Relaxed surfaces of Ca4Cd3Pb (Im-3m)

Miller indices refer to the conventional cell with roughly a = 7.6 Å. A slab's termination, or an adsorbate's site, needn't be the most stable one. Unless it was free, the lattice is the bulk crystal's, which may come from another functional.

A (110) slab (12 Ca, 9 Cd and 3 Pb atoms), relaxed in r2SCAN+rVV10 with the first 8 atoms held:
24
Lattice="6.593 0 0 -2.1977 6.216 0 0 0 28.478" pbc="T T F"
Ca 1.099 1.554 12.893
Cd 4.395 1.554 12.893
Cd 0 4.662 12.893
Ca 3.297 4.662 12.893
Cd 0 0 15.585
Ca 3.297 0 15.585
Ca -1.099 3.108 15.585
Pb 2.198 3.108 15.585
Ca 1.078 1.525 7.428
Ca 3.317 4.691 7.428
Cd 4.392 1.556 7.593
Cd 0.003 4.66 7.593
Cd 2.198 3.108 10.086
Pb 0 0 10.174
Ca 3.297 0 10.217
Ca -1.099 3.108 10.217
Ca 1.084 1.532 18.255
Ca 3.312 4.683 18.255
Cd 4.405 1.547 18.372
Cd -0.01 4.669 18.372
Cd 2.198 3.108 20.749
Pb 0 0 21.015
Ca 3.297 0 21.046
Ca -1.099 3.108 21.046

A (211) slab (24 Ca, 18 Cd and 6 Pb atoms), relaxed in r2SCAN+rVV10:
48
Lattice="6.593 0 0 0 10.7664 0 0 0 33.6679" pbc="T T F"
Ca 3.447 2.674 7.438
Cd 0.127 2.781 7.98
Ca 1.238 10.624 8.923
Pb 4.558 0.24 9.037
Ca 1.279 5.55 8.997
Cd 4.589 5.037 9.149
Ca 5.04 8.065 10.185
Cd 2.309 2.667 10.454
Cd 1.771 8.108 10.805
Ca 5.577 2.654 10.891
Pb 6.475 5.601 12.042
Cd 6.477 10.474 11.98
Ca 3.201 0.033 12.18
Ca 3.189 5.361 12.189
Cd 4.474 8.072 13.461
Ca 1.079 2.697 13.676
Cd 4.303 2.696 13.883
Ca 1.126 8.089 13.856
Ca 5.515 5.419 15.23
Ca 5.534 10.756 15.208
Pb 2.246 0.119 15.358
Cd 2.215 5.296 15.364
Cd 0.008 2.703 16.725
Ca 3.318 8.097 16.696
Cd 6.585 8.086 16.943
Ca 3.275 2.714 16.972
Pb 4.347 5.502 18.31
Cd 4.378 10.679 18.304
Ca 1.078 0.036 18.438
Ca 1.059 5.373 18.46
Ca 5.467 2.706 19.812
Cd 2.29 8.079 19.785
Ca 5.514 8.08 19.992
Cd 2.119 2.689 20.207
Ca 3.392 5.416 21.487
Ca 3.404 10.744 21.479
Pb 0.118 0.218 21.626
Cd 0.116 5.091 21.687
Ca 1.016 8.038 22.777
Cd 4.822 2.725 22.863
Cd 4.284 8.05 23.213
Ca 1.553 2.682 23.483
Cd 2.004 10.42 24.519
Pb 2.035 5.623 24.631
Ca 5.314 0.167 24.671
Ca 5.355 5.241 24.745
Cd 6.466 8.165 25.688
Ca 3.146 8.057 26.23

A (431) slab (28 Ca, 21 Cd and 7 Pb atoms), relaxed in r2SCAN+rVV10 with the first 20 atoms held:
56
Lattice="6.593 0 0 2.1977 22.412 0 0 0 26.9642" pbc="T T F"
Ca 1.099 3.448 11.989
Cd 4.395 3.448 11.989
Pb 2.198 14.654 11.989
Ca 5.494 14.654 11.989
Cd 2.198 0.431 12.736
Ca 5.494 0.431 12.736
Ca 3.297 11.637 12.736
Cd 6.593 11.637 12.736
Ca 1.099 8.62 13.482
Pb 4.395 8.62 13.482
Cd 2.198 19.826 13.482
Ca 5.494 19.826 13.482
Cd 2.198 5.603 14.229
Ca 5.494 5.603 14.229
Ca 3.297 16.809 14.229
Cd 6.593 16.809 14.229
Ca 3.297 2.586 14.975
Pb 6.593 2.586 14.975
Cd 4.395 13.792 14.975
Ca 7.692 13.792 14.975
Ca 7.872 21.564 7.511
Cd 4.583 21.427 7.686
Ca 5.731 18.492 8.165
Cd 2.423 18.642 8.371
Ca 3.255 15.501 8.933
Cd 6.571 15.458 9.113
Ca 3.39 1.375 9.677
Ca 7.743 12.479 9.733
Cd 6.672 1.183 9.816
Cd 4.433 12.555 9.837
Ca 5.468 9.465 10.489
Pb 6.674 20.688 10.477
Cd 2.187 9.483 10.607
Ca 3.397 20.695 10.559
Cd 4.45 17.647 11.102
Ca 3.298 6.426 11.171
Ca 7.736 17.676 11.242
Cd 6.569 6.487 11.329
Cd 6.54 21.872 15.574
Ca 5.463 10.788 15.732
Ca 3.265 22.009 15.755
Cd 2.14 10.859 15.887
Ca 3.141 7.796 16.362
Ca 7.762 18.93 16.494
Pb 4.473 19.043 16.494
Cd 6.493 7.734 16.668
Cd 2.141 15.801 17.048
Cd 4.249 4.975 17.104
Ca 5.437 16.018 17.22
Ca 0.982 4.677 17.263
Pb 6.677 13.097 17.959
Ca 3.388 12.925 18.061
Cd 4.103 9.741 18.521
Ca 7.416 10.056 18.83
Pb 1.955 7.047 19.294
Ca 5.221 6.897 19.516

A (431) slab (28 Ca, 21 Cd and 7 Pb atoms), relaxed in r2SCAN+rVV10 with the first 20 atoms held:
56
Lattice="6.593 0 0 2.1977 22.412 0 0 0 25.4712" pbc="T T F"
Ca 1.099 8.62 11.243
Pb 4.395 8.62 11.243
Cd 2.198 19.826 11.243
Ca 5.494 19.826 11.243
Cd 2.198 5.603 11.989
Ca 5.494 5.603 11.989
Ca 3.297 16.809 11.989
Cd 6.593 16.809 11.989
Ca 3.297 2.586 12.736
Pb 6.593 2.586 12.736
Cd 4.395 13.792 12.736
Ca 7.692 13.792 12.736
Cd 2.198 10.775 13.482
Ca 5.494 10.775 13.482
Ca 3.297 21.981 13.482
Cd 6.593 21.981 13.482
Ca 3.297 7.758 14.229
Cd 6.593 7.758 14.229
Pb 4.395 18.964 14.229
Ca 7.692 18.964 14.229
Ca 3.414 1.305 7.564
Cd 6.686 1.085 7.842
Ca 3.53 20.545 8.203
Pb 6.847 20.808 8.193
Ca 5.513 9.532 8.282
Cd 2.21 9.38 8.358
Ca 3.339 6.427 8.929
Ca 7.602 17.719 8.941
Cd 6.592 6.515 9.106
Cd 4.299 17.54 9.193
Ca 1.111 3.464 9.735
Cd 4.47 3.473 9.652
Ca 5.539 14.557 9.686
Pb 2.217 14.787 9.712
Ca 3.191 11.709 10.408
Cd 2.202 0.386 10.472
Cd 6.532 11.589 10.513
Ca 5.477 0.425 10.602
Ca 5.467 15.932 14.88
Cd 4.402 4.772 14.999
Ca 1.171 4.766 15.056
Cd 2.137 15.901 15.068
Cd 2.208 1.638 15.618
Ca 5.487 1.832 15.75
Ca 3.384 12.879 15.789
Pb 6.658 12.998 15.758
Cd 2.243 21.233 16.331
Cd 4.149 9.694 16.364
Ca 7.469 9.979 16.511
Ca 5.54 21.071 16.513
Cd 6.361 17.952 17.13
Ca 5.421 6.787 17.25
Pb 2.147 7.095 17.162
Ca 3.083 18.244 17.242
Cd 4.265 15.379 17.752
Ca 7.543 15.036 17.97

A (321) slab (24 Ca, 18 Cd and 6 Pb atoms), relaxed in r2SCAN+rVV10 with the first 16 atoms held:
48
Lattice="6.593 0 0 -2.1977 16.4459 0 0 0 26.2106" pbc="T T F"
Cd 2.198 6.461 11.579
Ca 5.494 6.461 11.579
Ca 1.099 14.684 11.579
Cd 4.395 14.684 11.579
Pb 0 3.524 12.597
Ca 3.297 3.524 12.597
Ca -1.099 11.747 12.597
Cd 2.198 11.747 12.597
Ca 1.099 0.587 13.614
Cd 4.395 0.587 13.614
Cd 0 8.81 13.614
Ca 3.297 8.81 13.614
Ca 1.099 5.874 14.631
Cd 4.395 5.874 14.631
Pb 0 14.096 14.631
Ca 3.297 14.096 14.631
Ca 3.404 1.764 7.544
Ca -1.055 10.025 7.516
Cd 2.238 9.81 7.671
Cd 0.089 1.65 7.851
Ca -0.967 15.113 8.436
Ca 3.429 6.957 8.477
Pb 2.331 15.383 8.492
Cd 0.11 7.142 8.614
Ca 3.206 12.378 9.432
Cd 4.495 4.055 9.503
Ca 1.132 4.128 9.553
Cd -0.052 12.244 9.572
Cd 2.238 1.095 10.507
Ca 1.129 9.394 10.624
Pb 4.414 9.391 10.555
Ca 5.517 1.155 10.672
Ca 1.068 11.142 15.543
Ca 5.457 2.907 15.554
Cd 4.349 11.127 15.739
Cd 2.221 2.918 15.81
Cd 0 0.092 16.628
Ca -1.025 8.183 16.722
Pb 2.235 8.311 16.676
Ca 1.166 16.422 16.77
Cd -0.268 5.041 17.534
Cd 2.018 13.329 17.588
Ca 3.054 5.406 17.744
Ca -1.282 13.661 17.698
Cd -0.107 10.839 18.455
Pb 4.262 2.557 18.556
Ca 3.178 10.514 18.707
Ca 0.949 2.256 18.755

A (321) slab (24 Ca, 18 Cd and 6 Pb atoms), relaxed in r2SCAN+rVV10 with the first 20 atoms held:
48
Lattice="6.593 0 0 -2.1977 16.4459 0 0 0 27.2279" pbc="T T F"
Ca 1.099 4.111 11.579
Cd 4.395 4.111 11.579
Cd 0 12.334 11.579
Ca 3.297 12.334 11.579
Cd 2.198 1.175 12.597
Ca 5.494 1.175 12.597
Ca 1.099 9.398 12.597
Pb 4.395 9.398 12.597
Cd 2.198 6.461 13.614
Ca 5.494 6.461 13.614
Ca 1.099 14.684 13.614
Cd 4.395 14.684 13.614
Pb 0 3.524 14.631
Ca 3.297 3.524 14.631
Ca -1.099 11.747 14.631
Cd 2.198 11.747 14.631
Ca 1.099 0.587 15.649
Cd 4.395 0.587 15.649
Cd 0 8.81 15.649
Ca 3.297 8.81 15.649
Ca 3.412 15.897 7.57
Cd 0.104 15.824 7.727
Ca 5.598 4.692 8.484
Ca 1.217 12.906 8.496
Cd 4.51 13.004 8.642
Pb 2.283 4.607 8.662
Cd 0.286 1.849 9.377
Ca -1.104 9.941 9.53
Ca 3.48 1.759 9.553
Cd 2.177 9.964 9.666
Cd 0.18 7.025 10.421
Ca 3.386 7.019 10.529
Pb 2.195 15.205 10.605
Ca -1.097 15.315 10.622
Ca 1.093 5.869 16.576
Cd 4.359 5.97 16.685
Ca 3.288 14.118 16.696
Pb -0.042 14.061 16.801
Cd 4.469 11.178 17.536
Ca 5.301 2.978 17.632
Ca 1.162 11.136 17.764
Cd 1.924 2.894 17.884
Cd 6.524 0.222 18.53
Pb 2.051 8.138 18.744
Ca 1.009 16.441 18.693
Ca 5.367 8.296 18.768
Cd -0.108 5.322 19.383
Ca 3.162 5.29 19.682

A (211) slab (16 Ca, 12 Cd and 4 Pb atoms), relaxed in r2SCAN+rVV10 with the first 16 atoms held:
32
Lattice="6.593 0 0 0 10.7664 0 0 0 25.8979" pbc="T T F"
Cd 0 0 10.618
Ca 3.297 0 10.618
Pb 0 5.383 10.618
Ca 3.297 5.383 10.618
Ca 1.099 2.692 12.172
Cd 4.395 2.692 12.172
Ca 1.099 8.075 12.172
Cd 4.395 8.075 12.172
Pb 2.198 0 13.726
Ca 5.494 0 13.726
Cd 2.198 5.383 13.726
Ca 5.494 5.383 13.726
Cd 0 2.692 15.28
Ca 3.297 2.692 15.28
Cd 0 8.075 15.28
Ca 3.297 8.075 15.28
Ca 1.206 0 7.48
Ca 1.218 5.383 7.557
Pb 4.482 0 7.669
Cd 4.486 5.383 7.69
Cd 2.419 2.645 8.934
Cd 2.419 8.122 8.934
Ca 5.632 2.684 9.041
Ca 5.632 8.083 9.041
Ca 0.929 0 16.789
Ca 1.08 5.383 16.893
Pb 4.334 5.383 16.981
Cd 4.141 0 17.087
Cd 2.137 2.541 18.193
Cd 2.137 8.225 18.193
Ca 5.416 2.704 18.401
Ca 5.416 8.062 18.401

A (210) slab (28 Ca, 21 Cd and 7 Pb atoms), relaxed in r2SCAN+rVV10 with the first 24 atoms held:
56
Lattice="7.613 0 0 0 17.0231 0 0 0 27.7874" pbc="T T F"
Cd 0 6.809 11.766
Cd 3.806 6.809 11.766
Cd 0 15.321 11.766
Pb 3.806 15.321 11.766
Ca 1.903 4.256 12.617
Ca 5.71 4.256 12.617
Ca 1.903 12.767 12.617
Ca 5.71 12.767 12.617
Cd 0 1.702 13.468
Cd 3.806 1.702 13.468
Pb 0 10.214 13.468
Cd 3.806 10.214 13.468
Ca 1.903 7.66 14.319
Ca 5.71 7.66 14.319
Ca 1.903 16.172 14.319
Ca 5.71 16.172 14.319
Cd 0 5.107 15.17
Pb 3.806 5.107 15.17
Cd 0 13.619 15.17
Cd 3.806 13.619 15.17
Ca 1.903 2.553 16.022
Ca 5.71 2.553 16.022
Ca 1.903 11.065 16.022
Ca 5.71 11.065 16.022
Ca 1.914 2.325 7.559
Ca 5.699 2.325 7.559
Cd 3.806 16.944 8.524
Cd 0 16.954 8.485
Ca 1.922 14.411 9.183
Ca 5.691 14.411 9.183
Ca 1.939 5.917 9.281
Ca 5.674 5.917 9.281
Pb 0 3.417 9.956
Cd 3.806 3.354 9.977
Cd 3.806 11.941 10.162
Cd 0 11.963 10.169
Ca 1.897 9.366 10.879
Ca 5.716 9.366 10.879
Ca 1.898 0.845 10.962
Ca 5.715 0.845 10.962
Cd 3.806 0.029 16.788
Cd 3.806 8.637 16.903
Pb 0 17.013 16.883
Cd 0 8.555 17.056
Ca 1.897 6.031 17.648
Ca 5.716 6.031 17.648
Ca 1.908 14.486 17.751
Ca 5.705 14.486 17.751
Cd 0 11.854 18.393
Cd 3.806 3.585 18.622
Cd 0 3.669 18.585
Pb 3.806 11.928 18.604
Ca 1.918 9.4 19.512
Ca 5.695 9.4 19.512
Cd 3.806 6.503 20.053
Pb 0 6.847 20.106

A (210) slab (28 Ca, 21 Cd and 7 Pb atoms), relaxed in r2SCAN+rVV10 with the first 24 atoms held:
56
Lattice="7.613 0 0 0 17.0231 0 0 0 27.7874" pbc="T T F"
Ca 1.903 2.553 11.766
Ca 5.71 2.553 11.766
Ca 1.903 11.065 11.766
Ca 5.71 11.065 11.766
Cd 0 0 12.617
Cd 3.806 0 12.617
Cd 0 8.512 12.617
Pb 3.806 8.512 12.617
Ca 1.903 5.958 13.468
Ca 5.71 5.958 13.468
Ca 1.903 14.47 13.468
Ca 5.71 14.47 13.468
Pb 0 3.405 14.319
Cd 3.806 3.405 14.319
Cd 0 11.916 14.319
Cd 3.806 11.916 14.319
Ca 1.903 0.851 15.17
Ca 5.71 0.851 15.17
Ca 1.903 9.363 15.17
Ca 5.71 9.363 15.17
Cd 0 6.809 16.022
Cd 3.806 6.809 16.022
Cd 0 15.321 16.022
Pb 3.806 15.321 16.022
Cd 3.806 15.633 7.722
Cd 0 15.659 7.667
Ca 1.897 12.873 8.343
Ca 5.716 12.873 8.343
Cd 0 10.314 9.249
Cd 0 1.57 9.289
Pb 3.806 1.559 9.271
Cd 3.806 10.277 9.273
Ca 1.933 7.666 10.031
Ca 5.68 7.666 10.031
Ca 1.907 16.163 10.167
Ca 5.706 16.163 10.167
Cd 3.806 5.03 10.857
Cd 0 5.059 10.89
Pb 0 13.588 10.915
Cd 3.806 13.55 10.952
Ca 1.926 4.292 16.8
Ca 5.687 4.292 16.8
Ca 1.859 12.735 16.906
Ca 5.754 12.735 16.906
Cd 3.806 10.157 17.546
Cd 0 1.798 17.827
Cd 3.806 1.801 17.765
Pb 0 10.197 17.758
Ca 1.888 16.319 18.484
Ca 5.725 16.319 18.484
Ca 1.896 7.708 18.59
Ca 5.717 7.708 18.59
Cd 0 5.125 19.178
Pb 3.806 5.216 19.412
Ca 1.918 2.76 20.208
Ca 5.695 2.76 20.208

A (310) slab (20 Ca, 15 Cd and 5 Pb atoms), relaxed in r2SCAN+rVV10 with the first 12 atoms held:
40
Lattice="7.613 0 0 -3.8065 12.0372 0 0 0 27.0572" pbc="T T F"
Pb 0 4.815 12.325
Cd 3.806 4.815 12.325
Ca -1.903 10.833 12.325
Ca 1.903 10.833 12.325
Ca 1.903 2.407 13.529
Ca 5.71 2.407 13.529
Cd 0 8.426 13.529
Cd 3.806 8.426 13.529
Cd 0 0 14.732
Pb 3.806 0 14.732
Ca -1.903 6.019 14.732
Ca 1.903 6.019 14.732
Pb 3.806 2.422 7.665
Cd 0 2.702 7.694
Cd 3.806 5.57 8.629
Cd 0 5.723 8.608
Ca -1.912 12.001 8.597
Ca 1.912 12.001 8.597
Pb 3.806 9.704 9.877
Ca 1.89 3.518 10.032
Ca 5.723 3.518 10.032
Cd 0 9.683 9.999
Cd 3.806 1.123 10.941
Ca -1.924 7.241 10.966
Ca 1.924 7.241 10.966
Cd 0 1.029 11.089
Ca -1.907 9.618 15.892
Ca 1.907 9.618 15.892
Cd 0 3.526 16.035
Cd 3.806 3.584 15.985
Ca 1.914 1.18 17.198
Ca 5.699 1.18 17.198
Cd 0 7.242 17.216
Pb 3.806 7.204 17.243
Cd 0 10.77 18.197
Cd 3.806 10.798 18.247
Ca 1.868 4.824 18.301
Ca 5.745 4.824 18.301
Ca -1.891 8.559 19.496
Ca 1.891 8.559 19.496
